Relaxed structures from a DFT study of the aqueous equilibrium [Si(C2H3O2)(OH)4]⁻ ⇌ [SiO2(C2H3O2)(OH)]²⁻ + H2O + H⁺; ligand, in any protonation state: acetate

They can include metastable forms and fragments. Learned potentials proposed many of the starting structures.

A dissolved species (2 C, 4 H, 5 O and 1 Si atoms, charge -2, singlet), relaxed in B3LYP-D4 in a continuum of water:
12
pbc="F F F"
Si 0.545 1.179 -0.74
O 0.619 0.168 0.728
C -0.036 -0.914 1.064
C -0.99 -1.507 0.058
O 0.139 -1.426 2.175
H -0.428 -1.809 -0.839
H -1.51 -2.374 0.483
H -1.718 -0.745 -0.259
O -0.888 1.856 -0.749
O 1.744 2.288 -0.29
O 1.098 0.31 -1.941
H 1.426 2.976 0.312

A dissolved species (2 C, 4 H, 5 O and 1 Si atoms, charge -2, singlet), relaxed in B3LYP-D4 in a continuum of water:
12
pbc="F F F"
Si 0.349 0.833 -1.423
O 0.12 -0.837 -0.849
C -0.399 -1.353 0.238
C -0.746 -0.427 1.376
O -0.57 -2.573 0.322
H 0.185 -0.017 1.796
H -1.337 0.423 1.008
H -1.293 -0.969 2.157
O -1.063 1.545 -1.381
O 1.322 1.492 -0.2
O 1.178 0.634 -2.758
H 2.255 1.248 -0.284

A dissolved species (2 C, 4 H, 5 O and 1 Si atoms, charge -2, singlet), relaxed in B3LYP-D4 in a continuum of water:
12
pbc="F F F"
Si 0.781 0.852 -1.302
O 0.868 -0.769 -0.568
C 0.133 -1.398 0.315
C -0.982 -0.641 0.992
O 0.37 -2.579 0.589
H -1.602 -1.322 1.586
H -0.543 0.121 1.656
H -1.592 -0.112 0.247
O -0.67 1.012 -1.916
O 0.984 1.846 0.059
O 2.099 0.931 -2.172
H 0.156 2.061 0.512

A dissolved species with 12 outer waters (2 C, 28 H, 17 O and 1 Si atoms, charge -2, singlet), relaxed in B3LYP-D4 in a continuum of water:
48
pbc="F F F"
Si 0.053 0.336 -0.427
O -0.715 -0.868 0.562
C -1.784 -1.61 0.382
C -2.62 -1.368 -0.843
O -2.078 -2.464 1.221
H -1.99 -1.407 -1.743
H -3.424 -2.11 -0.911
H -3.049 -0.357 -0.788
O -0.968 1.545 -0.609
O 1.305 0.737 0.593
O 0.591 -0.423 -1.72
H 1.314 1.659 0.974
O -0.321 4.075 -0.392
H 0.202 4.331 -1.166
H -0.555 3.105 -0.539
O -2.573 1.797 1.477
H -3.058 2.629 1.37
H -1.994 1.723 0.658
O -0.633 2.068 3.455
H -1.352 1.947 2.79
H -0.134 1.217 3.455
O 1.227 3.18 1.714
H 0.556 2.914 2.389
H 0.71 3.638 1.008
O 0.999 -0.191 3.267
H 0.495 -1.037 3.312
H 1.139 -0.025 2.311
O 3.12 -0.606 -2.433
H 2.15 -0.524 -2.178
H 3.191 -1.469 -2.869
O 0.56 -3.066 -1.52
H 0.559 -2.068 -1.63
H 1.012 -3.406 -2.306
O -2.195 1.764 -2.993
H -1.769 1.699 -2.094
H -1.705 1.089 -3.509
O -0.553 -0.275 -4.08
H -0.1 -0.326 -3.182
H 0.123 0.063 -4.685
O -0.423 -2.568 3.417
H -1.031 -2.54 2.637
H -1.008 -2.571 4.19
O 3.62 -0.72 0.313
H 2.844 -0.146 0.509
H 3.623 -0.735 -0.671
O 2.241 -3.153 0.724
H 1.645 -3.165 -0.059
H 2.753 -2.319 0.619
